Relaxed point defects in Ag2HgSiTeSe3 (Cm)

Each is one defect in a periodic cell, named by the atoms that it adds and removes. Nearby atoms may have rearranged, and its site needn't be the most stable one. Unless it was free, the lattice is the bulk crystal's, which may come from another functional.

Hg in place of one Se atom (Ag12Hg7Se17Si6Te6, charge -3, atomic moments summing to 0.6 μB), relaxed in r2SCAN+rVV10:
48
Lattice="8.4033 -4.1255 -5.9521 4.3605 -8.2509 6.0479 -4.3605 -8.2509 -6.0479" pbc="T T T"
Hg 5.347 -11.88 -9.893
Se 4.143 -8.094 -7.482
Te 3.872 -12.321 -7.441
Ag 4.352 -14.623 -5.951
Ag 0.357 -11.054 -5.81
Ag 4.222 -10.103 -5.812
Ag 4.503 -6.148 -5.786
Se 6.507 -10.504 -4.524
Se 2.203 -14.597 -4.35
Se 6.429 -14.195 -4.407
Se -1.846 -10.543 -4.35
Se 6.403 -18.731 -4.291
Se 2.364 -6.656 -4.332
Se 6.569 -5.883 -4.312
Se 2.228 -10.44 -4.118
Hg 0.488 -4.5 -3.969
Hg 10.378 -12.216 -3.163
Si 6.373 -12.299 -3.125
Si 1.997 -8.454 -3.031
Hg 6.079 -8.273 -2.961
Si 10.305 -16.524 -2.899
Si 6.209 -4.075 -2.909
Hg 6.17 -16.387 -2.731
Hg 2.091 -12.768 -2.24
Se -0.023 -8.238 -2.053
Se 4.217 -4.158 -1.911
Se 8.596 -8.204 -1.796
Se 4.688 -12.339 -1.617
Te 8.257 -12.247 -1.399
Te 3.814 -16.774 -1.327
Te -0.542 -12.505 -1.332
Te 3.875 -8.302 -1.277
Te -0.532 -3.895 -1.308
Ag 0.229 -6.348 -0.32
Ag 4.953 -14.585 -0.193
Ag 0.121 -9.987 -0.177
Ag -0.057 -15.004 -0.137
Ag 4.597 -5.834 0.041
Ag 8.786 -9.938 0.145
Ag 0.464 -1.673 0.22
Ag 4.361 -10.459 0.376
Hg 2.334 -13.743 0.698
Se 2.222 -5.873 1.38
Se 1.981 -10.476 1.615
Se 6.633 -10.12 1.629
Si 6.389 -8.286 2.884
Si 2.074 -4.127 2.865
Se 4.439 -8.501 4.014

Hg in place of one Te atom (Ag12Hg7Se18Si6Te5, charge +2), loosely relaxed in r2SCAN+rVV10:
48
Lattice="8.4033 -4.1255 -5.9521 4.3605 -8.2509 6.0479 -4.3605 -8.2509 -6.0479" pbc="T T T"
Hg 3.74 -12.27 -7.764
Se 4.137 -8.453 -7.779
Ag 0.055 -10.596 -6.115
Ag 4.359 -6.554 -5.997
Ag 8.41 -18.748 -5.865
Ag 4.438 -14.53 -5.895
Ag 4.339 -10.131 -5.858
Se 6.138 -18.741 -4.56
Se 2.157 -14.615 -4.582
Se -2.165 -10.55 -4.612
Se 6.502 -14.176 -4.45
Se 2.067 -10.133 -4.529
Se 2.183 -6.427 -4.489
Se -2.235 -6.009 -4.517
Se 6.449 -5.95 -4.498
Se 6.373 -10.574 -4.388
Si 5.935 -4.098 -3.314
Hg -1.932 -8.329 -3.188
Si 2.019 -8.278 -3.152
Hg 1.73 -4.089 -3.088
Si 10.389 -16.571 -3.008
Hg 6.028 -16.399 -3.029
Hg 1.875 -12.411 -2.997
Si 6.2 -12.406 -3.019
Hg 6.082 -8.218 -2.986
Si 10.483 -8.195 -3.049
Hg 10.387 -12.437 -2.902
Se 8.587 -7.937 -1.789
Se 4.281 -4.253 -1.82
Se 4.331 -12.523 -1.749
Se 0.242 -8.085 -1.714
Te 3.797 -16.531 -1.457
Te -0.396 -12.332 -1.451
Te 8.12 -12.422 -1.357
Te 3.859 -8.42 -1.413
Te -0.468 -4.129 -1.433
Ag 8.442 -9.957 -0.194
Ag 0.191 -1.733 -0.163
Ag 0.264 -10.055 -0.068
Ag 4.384 -6.113 0.012
Ag 4.377 -10.729 0.118
Ag 4.399 -14.328 0.165
Ag 0.184 -6.268 0.196
Se 6.458 -10.064 1.525
Se 2.174 -10.625 1.588
Se 2.27 -5.938 1.622
Si 6.318 -8.201 2.847
Se 4.46 -8.099 4.145

Hg in place of one Te atom (Ag12Hg7Se18Si6Te5, charge -2), loosely relaxed in r2SCAN+rVV10:
48
Lattice="8.4033 -4.1255 -5.9521 4.3605 -8.2509 6.0479 -4.3605 -8.2509 -6.0479" pbc="T T T"
Hg 5.458 -12.448 -8.046
Se 4.166 -8.476 -7.828
Hg 2.733 -12.408 -6.622
Ag 4.661 -10.393 -6.132
Ag 4.269 -6.509 -6.147
Ag 4.562 -14.431 -6.002
Ag 0.178 -10.783 -5.917
Se 6.219 -18.816 -4.672
Se 2.368 -9.891 -4.59
Se 2.091 -6.33 -4.63
Se 6.295 -5.895 -4.6
Se 2.212 -14.898 -4.522
Se 6.568 -14.229 -4.398
Se 6.558 -10.532 -4.383
Se -2.02 -10.443 -4.447
Se -2.172 -6.087 -4.413
Hg 1.874 -12.36 -3.494
Si 2.064 -8.104 -3.188
Hg 6.055 -16.661 -3.101
Si 10.402 -16.586 -3.113
Si 6.279 -12.39 -3.07
Hg 6.159 -8.099 -3.076
Si 6.179 -4.076 -3.108
Hg 1.632 -4.215 -3.037
Hg 10.53 -12.378 -2.941
Se 0.12 -8.177 -2.087
Se 4.118 -4.057 -2.029
Se 4.347 -12.409 -1.896
Se 8.671 -8.015 -1.784
Te -0.222 -12.329 -1.597
Te 3.866 -16.641 -1.424
Te 8.208 -12.347 -1.42
Te 3.927 -8.06 -1.443
Te -0.56 -4.208 -1.401
Ag 0.257 -9.913 -0.185
Ag 4.266 -10.48 -0.147
Ag 0.167 -14.536 0.033
Ag 4.221 -14.236 -0.014
Ag 8.448 -9.931 -0.041
Ag 0.328 -6.637 -0.043
Ag 4.528 -5.625 0.053
Ag 0.253 -1.999 0.117
Se 2.163 -10.566 1.534
Se 6.317 -10.198 1.513
Se 2.292 -5.932 1.529
Si 2.151 -4.04 2.849
Si 6.306 -8.419 2.941
Se 4.518 -8.314 4.348

Hg in place of one Te atom (Ag12Hg7Se18Si6Te5, charge -1, atomic moments summing to 0.6 μB), loosely relaxed in r2SCAN+rVV10:
48
Lattice="8.4033 -4.1255 -5.9521 4.3605 -8.2509 6.0479 -4.3605 -8.2509 -6.0479" pbc="T T T"
Hg 5.89 -12.331 -8.22
Se 4.151 -8.697 -7.708
Hg 3.051 -12.514 -7.532
Ag 4.161 -6.617 -6.239
Ag 4.739 -13.922 -6.009
Ag 4.655 -10.871 -6.022
Ag 0.063 -10.605 -5.932
Se 6.152 -18.795 -4.694
Se 6.177 -5.928 -4.675
Se 2.285 -14.686 -4.649
Se 2.308 -10.129 -4.639
Se 2.079 -6.45 -4.604
Se -2.108 -10.362 -4.43
Se -2.221 -6.105 -4.398
Se 6.58 -14.267 -4.267
Se 6.546 -10.51 -4.295
Si 5.826 -4.103 -3.329
Hg 1.96 -12.422 -3.185
Si 2.089 -8.276 -3.229
Hg 1.571 -4.222 -3.102
Hg 6.098 -16.7 -2.967
Si 10.332 -16.625 -3.035
Si 6.33 -12.381 -2.998
Hg 10.461 -12.282 -2.943
Hg 6.255 -8.051 -2.918
Se 3.991 -4.015 -1.974
Se 0.267 -8.257 -1.903
Se 4.406 -12.415 -1.775
Se 8.719 -7.845 -1.681
Te 3.808 -16.546 -1.485
Te -0.272 -12.363 -1.534
Te 3.917 -8.154 -1.467
Te -0.559 -4.194 -1.398
Te 8.215 -12.366 -1.315
Ag 0.235 -10.065 -0.053
Ag 8.411 -9.865 -0.137
Ag 4.594 -5.705 -0.07
Ag 0.13 -14.637 0.026
Ag 4.246 -10.491 -0.033
Ag 0.288 -6.511 0.035
Ag 4.228 -14.272 0.073
Ag 0.192 -1.897 0.058
Se 6.35 -10.103 1.496
Se 2.325 -5.844 1.517
Se 2.154 -10.605 1.646
Si 6.306 -8.258 2.829
Si 2.131 -3.988 2.866
Se 4.499 -8.263 4.228

Hg in place of one Ag atom (Ag11Hg7Se18Si6Te6, charge +1), loosely relaxed in r2SCAN+rVV10:
48
Lattice="8.4033 -4.1255 -5.9521 4.3605 -8.2509 6.0479 -4.3605 -8.2509 -6.0479" pbc="T T T"
Hg 6.017 -12.508 -8.925
Se 4.227 -8.261 -7.827
Te 3.709 -12.392 -7.456
Ag 4.295 -14.698 -5.981
Ag 0.067 -10.586 -6.001
Ag 4.319 -10.102 -6.001
Ag 4.305 -6.466 -5.952
Se -2.142 -10.589 -4.56
Se 6.344 -18.761 -4.459
Se 2.092 -14.662 -4.514
Se 6.356 -14.179 -4.493
Se 6.371 -10.534 -4.475
Se 2.123 -10.065 -4.53
Se 2.096 -6.416 -4.519
Se -2.114 -5.999 -4.487
Se 6.379 -5.964 -4.489
Si 1.935 -8.245 -3.159
Si 10.437 -16.48 -3.081
Hg 1.929 -12.367 -3.071
Si 6.188 -12.358 -3.114
Si 10.42 -8.29 -3.104
Si 6.212 -4.141 -3.137
Hg 10.292 -12.359 -2.972
Hg 6.091 -8.254 -2.99
Hg 1.863 -4.125 -3.035
Hg 6.122 -16.394 -2.949
Se 4.346 -4.104 -1.85
Se 4.338 -12.365 -1.795
Se 8.584 -8.269 -1.786
Se 0.083 -8.248 -1.838
Te -0.395 -12.258 -1.53
Te -0.425 -4.181 -1.497
Te 3.831 -16.539 -1.43
Te 8.057 -12.416 -1.391
Te 3.812 -8.265 -1.449
Hg 0.173 -14.544 -0.053
Ag 4.405 -14.235 -0.006
Ag 4.447 -10.542 0.044
Ag 8.661 -10.115 0.031
Ag 0.176 -6.448 0.039
Ag 4.425 -5.952 -0.041
Ag 0.156 -1.913 -0.015
Ag 0.188 -10.01 0.067
Se 2.251 -10.531 1.518
Se 2.26 -5.987 1.503
Se 6.485 -10.06 1.556
Si 6.321 -8.229 2.909
Se 4.432 -8.283 4.223

Si in place of one Se atom (Ag12Hg6Se17Si7Te6, charge -2), loosely relaxed in r2SCAN+rVV10:
48
Lattice="8.4033 -4.1255 -5.9521 4.3605 -8.2509 6.0479 -4.3605 -8.2509 -6.0479" pbc="T T T"
Hg 5.727 -11.711 -9.342
Se 4.224 -8.188 -7.77
Te 3.702 -12.482 -7.462
Ag 4.333 -10.17 -6.099
Ag 4.345 -14.733 -5.903
Ag 0.032 -10.482 -5.918
Ag 4.344 -6.355 -5.932
Ag 8.509 -18.848 -5.659
Se 6.431 -10.565 -4.572
Se 2.118 -14.71 -4.484
Se 6.461 -14.233 -4.521
Se 2.188 -10.139 -4.487
Se 2.189 -6.458 -4.451
Se 6.188 -18.858 -4.449
Se -2.131 -10.428 -4.418
Se 6.383 -5.956 -4.415
Si 10.391 -16.48 -3.176
Si 6.247 -12.382 -3.195
Si 1.971 -8.309 -3.117
Hg 6.191 -16.52 -2.957
Hg 10.445 -12.251 -2.952
Hg 6.143 -8.327 -3.027
Si 6.123 -4.152 -3.026
Hg 1.923 -12.388 -2.91
Hg 1.775 -4.219 -2.888
Se 0.044 -8.317 -1.981
Se 4.445 -12.464 -1.82
Se 8.605 -8.222 -1.804
Se 4.265 -4.123 -1.713
Te 3.886 -16.476 -1.452
Te -0.437 -12.548 -1.488
Te 8.107 -12.376 -1.456
Te 3.888 -8.359 -1.44
Te -0.543 -4.079 -1.422
Ag 0.246 -10.182 -0.193
Ag 0.243 -6.495 -0.189
Ag 8.527 -10.065 0.006
Ag 4.427 -6.056 0.018
Ag 0.223 -1.837 0.045
Ag 4.361 -10.677 0.107
Ag 4.394 -14.192 0.227
Si 2.211 -13.945 1.163
Se 2.186 -5.908 1.446
Se 2.169 -10.388 1.559
Se 6.434 -10.141 1.62
Si 2.064 -4.064 2.822
Si 6.306 -8.279 2.941
Se 4.469 -8.216 4.272

Si in place of one Se atom (Ag12Hg6Se17Si7Te6, charge -1, atomic moments summing to 0.5 μB), loosely relaxed in r2SCAN+rVV10:
48
Lattice="8.4033 -4.1255 -5.9521 4.3605 -8.2509 6.0479 -4.3605 -8.2509 -6.0479" pbc="T T T"
Hg 5.625 -11.704 -9.205
Se 4.256 -8.222 -7.772
Te 3.663 -12.553 -7.394
Ag 4.323 -10.206 -6.09
Ag 4.376 -14.851 -5.892
Ag -0.023 -10.612 -5.865
Ag 4.216 -6.417 -5.904
Se 2.132 -14.665 -4.472
Se 6.445 -14.191 -4.499
Se 6.406 -10.532 -4.53
Se 2.144 -10.063 -4.522
Se 2.015 -6.392 -4.493
Se 6.315 -5.94 -4.455
Se 6.456 -18.833 -4.428
Se -2.129 -10.432 -4.323
Si 6.227 -12.347 -3.155
Si 1.896 -8.242 -3.135
Si 10.458 -8.224 -3.075
Hg 6.211 -16.461 -2.973
Hg 1.854 -12.314 -2.992
Hg 10.346 -12.269 -3.001
Hg 6.122 -8.262 -3.001
Hg 1.808 -4.093 -2.961
Si 6.158 -4.137 -3.042
Se -0.01 -8.268 -1.955
Se 4.379 -12.379 -1.838
Se 8.595 -8.337 -1.764
Se 4.274 -4.116 -1.774
Te 3.899 -16.609 -1.494
Te 3.826 -8.3 -1.462
Te -0.424 -12.494 -1.431
Te 8.087 -12.386 -1.418
Te -0.463 -4.074 -1.426
Ag 0.225 -10.083 -0.144
Ag 0.219 -6.472 -0.115
Ag 0.322 -14.838 0.021
Ag 4.287 -14.284 -0.021
Ag 4.451 -6.029 0.003
Ag 4.402 -10.604 0.091
Ag 8.764 -10.146 0.113
Ag 0.222 -1.839 0.158
Si 2.258 -14.023 1.284
Se 2.194 -10.422 1.525
Se 6.506 -10.09 1.519
Se 2.225 -5.91 1.471
Si 2.055 -12.324 2.836
Si 6.32 -8.269 2.9
Se 4.455 -8.371 4.187

Si in place of one Te atom (Ag12Hg6Se18Si7Te5, charge -2), relaxed in r2SCAN+rVV10:
48
Lattice="8.4033 -4.1255 -5.9521 4.3605 -8.2509 6.0479 -4.3605 -8.2509 -6.0479" pbc="T T T"
Si 1.987 -12.368 -8.97
Hg 5.523 -12.333 -8.64
Se 4.266 -8.12 -7.859
Si 3.479 -12.391 -7.225
Ag 4.266 -10.266 -6.393
Ag 4.249 -14.446 -6.234
Ag 0.103 -10.548 -5.883
Ag 4.284 -6.414 -5.861
Se 6.347 -18.842 -4.454
Se 2.156 -14.712 -4.501
Se 6.297 -14.219 -4.54
Se 6.277 -10.539 -4.55
Se 2.249 -10.011 -4.527
Se 2.056 -6.397 -4.497
Se -2.111 -5.955 -4.49
Se -2.088 -10.54 -4.446
Se 6.373 -5.902 -4.444
Si 6.194 -12.369 -3.188
Hg 1.902 -12.325 -3.151
Hg 6.145 -16.544 -3.059
Si 1.939 -8.231 -3.116
Hg 10.424 -12.386 -2.96
Hg 6.191 -8.215 -3.035
Hg 1.926 -4.127 -2.929
Se 0.029 -8.244 -1.932
Se 4.365 -12.346 -1.831
Se 8.653 -8.303 -1.767
Se 4.339 -4.054 -1.781
Te -0.351 -12.459 -1.528
Te 8.08 -12.428 -1.473
Te 3.892 -8.211 -1.468
Te -0.436 -4.147 -1.494
Te 3.877 -16.541 -1.447
Ag 0.098 -10.088 -0.106
Ag 4.359 -14.208 -0.02
Ag 4.442 -10.5 0.022
Ag 8.667 -10.177 0.033
Ag 0.126 -6.51 0.01
Ag 4.472 -5.91 0.018
Ag 0.176 -14.689 0.095
Ag 0.211 -1.956 0.091
Se 2.199 -10.504 1.436
Se 2.229 -6.001 1.475
Se 6.48 -10.087 1.574
Si 2.061 -12.339 2.806
Si 2.086 -4.159 2.837
Si 6.296 -8.252 2.944
Se 4.462 -8.316 4.299

Si in place of one Te atom (Ag12Hg6Se18Si7Te5, charge -1, atomic moments summing to 0.6 μB), loosely relaxed in r2SCAN+rVV10:
48
Lattice="8.4033 -4.1255 -5.9521 4.3605 -8.2509 6.0479 -4.3605 -8.2509 -6.0479" pbc="T T T"
Hg 5.576 -12.299 -8.956
Se 4.255 -8.433 -7.78
Si 3.583 -12.388 -7.497
Ag 4.276 -14.213 -6.094
Ag 4.348 -10.552 -6.128
Ag 4.323 -6.497 -6.054
Ag 0.114 -10.596 -5.949
Se -2.07 -5.921 -4.571
Se 6.304 -18.813 -4.499
Se 2.127 -14.677 -4.491
Se 6.363 -14.203 -4.473
Se -2.094 -10.534 -4.518
Se 6.388 -10.522 -4.456
Se 2.213 -10.066 -4.522
Se 2.172 -6.424 -4.497
Se 6.328 -5.934 -4.483
Si 10.448 -16.517 -3.101
Si 6.218 -12.366 -3.11
Hg 1.875 -12.341 -3.064
Si 1.949 -8.252 -3.134
Si 10.447 -8.208 -3.078
Hg 6.144 -16.54 -3.02
Hg 6.135 -8.182 -2.988
Hg 1.902 -4.139 -2.967
Si 6.251 -4.118 -3.034
Hg 10.426 -12.342 -2.932
Se 0.011 -8.258 -1.998
Se 4.367 -12.369 -1.794
Se 4.33 -4.133 -1.785
Se 8.613 -8.075 -1.704
Te -0.397 -12.399 -1.497
Te -0.421 -4.142 -1.492
Te 3.871 -16.545 -1.448
Te 8.116 -12.403 -1.41
Te 3.851 -8.262 -1.437
Ag 0.134 -10.017 -0.098
Ag 0.155 -6.529 -0.077
Ag 4.493 -14.255 0.004
Ag 8.627 -10.055 -0.024
Ag 0.164 -14.652 0.084
Ag 4.384 -10.545 0.086
Ag 4.406 -5.959 0.069
Ag 0.164 -1.904 0.073
Se 2.14 -10.519 1.526
Se 2.155 -5.942 1.52
Se 6.472 -10.074 1.561
Si 6.306 -8.248 2.934
Se 4.474 -8.271 4.283

Si in place of one Ag atom (Ag11Hg6Se18Si7Te6, charge +3), loosely relaxed in r2SCAN+rVV10:
48
Lattice="8.4033 -4.1255 -5.9521 4.3605 -8.2509 6.0479 -4.3605 -8.2509 -6.0479" pbc="T T T"
Hg 6.08 -12.895 -8.806
Se 4.161 -8.292 -7.862
Te 3.761 -12.366 -7.505
Ag 4.208 -14.661 -5.966
Ag 0.184 -10.872 -5.979
Ag 4.335 -10.081 -5.952
Ag 4.27 -6.472 -5.992
Se 6.56 -18.802 -4.67
Se -2.049 -10.806 -4.554
Se 2.012 -6.492 -4.603
Se 6.445 -6.099 -4.602
Se 2 -14.616 -4.502
Se 6.315 -14.032 -4.524
Se 2.148 -10.107 -4.471
Se 6.384 -10.474 -4.431
Si 6.396 -4.263 -3.293
Si 10.33 -16.444 -3.156
Hg 1.798 -4.225 -3.176
Hg 10.032 -12.472 -3.075
Si 1.917 -8.256 -3.141
Si 2.013 -16.353 -3.028
Hg 2.08 -12.378 -3.022
Si 6.169 -12.274 -3.041
Si 10.403 -8.464 -3.049
Hg 6.05 -8.252 -2.96
Hg 6.092 -15.999 -2.823
Se 4.445 -3.891 -2.215
Se 0.071 -8.246 -1.792
Se 8.589 -8.301 -1.736
Se 4.363 -12.337 -1.644
Te -0.48 -4.302 -1.622
Te 3.914 -16.681 -1.394
Te -0.316 -12.372 -1.415
Te 3.789 -8.032 -1.43
Te 8.006 -12.352 -1.285
Ag 4.423 -5.561 -0.214
Ag 4.55 -10.275 -0.096
Ag 0.238 -2.069 -0.095
Si 0.042 -14.509 -0.048
Ag 4.217 -14.368 0.006
Ag 0.214 -10.032 0.104
Ag 0.24 -6.439 0.143
Ag 8.619 -10.029 0.212
Se 1.912 -14.26 1.35
Se 2.333 -10.499 1.489
Se 2.392 -6.132 1.564
Se 6.39 -9.962 1.687
Se 4.495 -8.094 4.545

Si in place of one Hg atom (Ag12Hg5Se18Si7Te6, charge +1, atomic moments summing to 0.6 μB), loosely relaxed in r2SCAN+rVV10:
48
Lattice="8.4033 -4.1255 -5.9521 4.3605 -8.2509 6.0479 -4.3605 -8.2509 -6.0479" pbc="T T T"
Te 4.145 -12.428 -7.723
Se 4.27 -8.289 -7.737
Ag 4.339 -14.641 -5.976
Ag -0.049 -10.524 -5.972
Ag 4.276 -10.257 -6.006
Ag 4.32 -6.411 -5.946
Ag 8.422 -10.535 -5.844
Se 6.457 -18.789 -4.491
Se 2.117 -14.63 -4.545
Se 2.056 -10.101 -4.524
Se 2.098 -6.378 -4.504
Se 6.357 -14.186 -4.421
Se -2.209 -10.463 -4.412
Se 6.273 -10.51 -4.368
Se -2.12 -6.018 -4.419
Se 6.404 -5.998 -4.448
Si -2.156 -8.244 -3.361
Hg 10.295 -12.365 -3.17
Si 1.813 -8.239 -3.235
Si 6.309 -4.123 -3.163
Hg 6.185 -16.5 -2.966
Si 10.48 -16.459 -2.994
Hg 1.842 -12.405 -2.971
Si 6.163 -12.371 -3.044
Si 10.393 -8.28 -2.99
Hg 1.975 -4.051 -3
Hg 5.95 -8.212 -2.883
Se -0.175 -8.18 -1.934
Se 4.506 -4.118 -1.775
Se 4.299 -12.357 -1.738
Se 8.517 -8.274 -1.726
Te 3.844 -16.527 -1.486
Te -0.333 -4.103 -1.45
Te -0.445 -12.398 -1.422
Te 8.119 -12.41 -1.427
Te 3.572 -8.302 -1.393
Ag 0.045 -10 -0.071
Ag 0.271 -14.756 0.002
Ag 4.395 -14.275 0.005
Ag 8.741 -10.164 0.046
Ag 4.409 -6.028 -0.023
Ag 0.174 -1.732 -0.047
Ag 4.421 -10.555 0.138
Se 2.141 -10.621 1.461
Se 6.529 -10.057 1.509
Se 2.189 -5.863 1.463
Si 6.312 -8.221 2.863
Se 4.417 -8.21 4.102
